Relaxed structures from a DFT study of the aqueous equilibrium [ReO2F3(H2O)] + HF ⇌ [ReO2F3(HF)] + H2O

They can include metastable forms and fragments. Learned potentials proposed many of the starting structures.

A dissolved species (4 F, 1 H, 2 O and 1 Re atoms, singlet), relaxed in B3LYP-D4 in a continuum of water:
8
pbc="F F F"
Re 0.459 -0.39 0.332
F -1.063 -1.475 0.475
F 0.357 -1.014 -1.473
F -1.206 1.007 -0.984
F 1.607 0.851 -0.477
O -0.078 0.701 1.506
O 1.578 -1.357 1.114
H -1.653 1.678 -0.494

A dissolved species (4 F, 1 H, 2 O and 1 Re atoms, singlet), relaxed in B3LYP-D4 in a continuum of water:
8
pbc="F F F"
Re 0.258 -0.185 -0.135
F 1.428 0.586 1.098
F -0.99 -1.249 -1.026
F -0.938 -0.359 1.379
F 0.932 -1.819 0.511
O -0.629 1.375 -0.473
O 1.307 -0.049 -1.439
H -1.368 1.7 0.086

A dissolved species (4 F, 1 H, 2 O and 1 Re atoms, singlet), relaxed in B3LYP-D4 in a continuum of water:
8
pbc="F F F"
Re -0.014 -0.258 0.664
F -0.305 1.567 0.983
F 1.574 0.454 -0.135
F -0.6 0.499 -1.681
F 0.527 -1.755 -0.325
O -1.66 -0.608 0.515
O 0.399 -0.763 2.204
H 0.08 0.863 -2.224
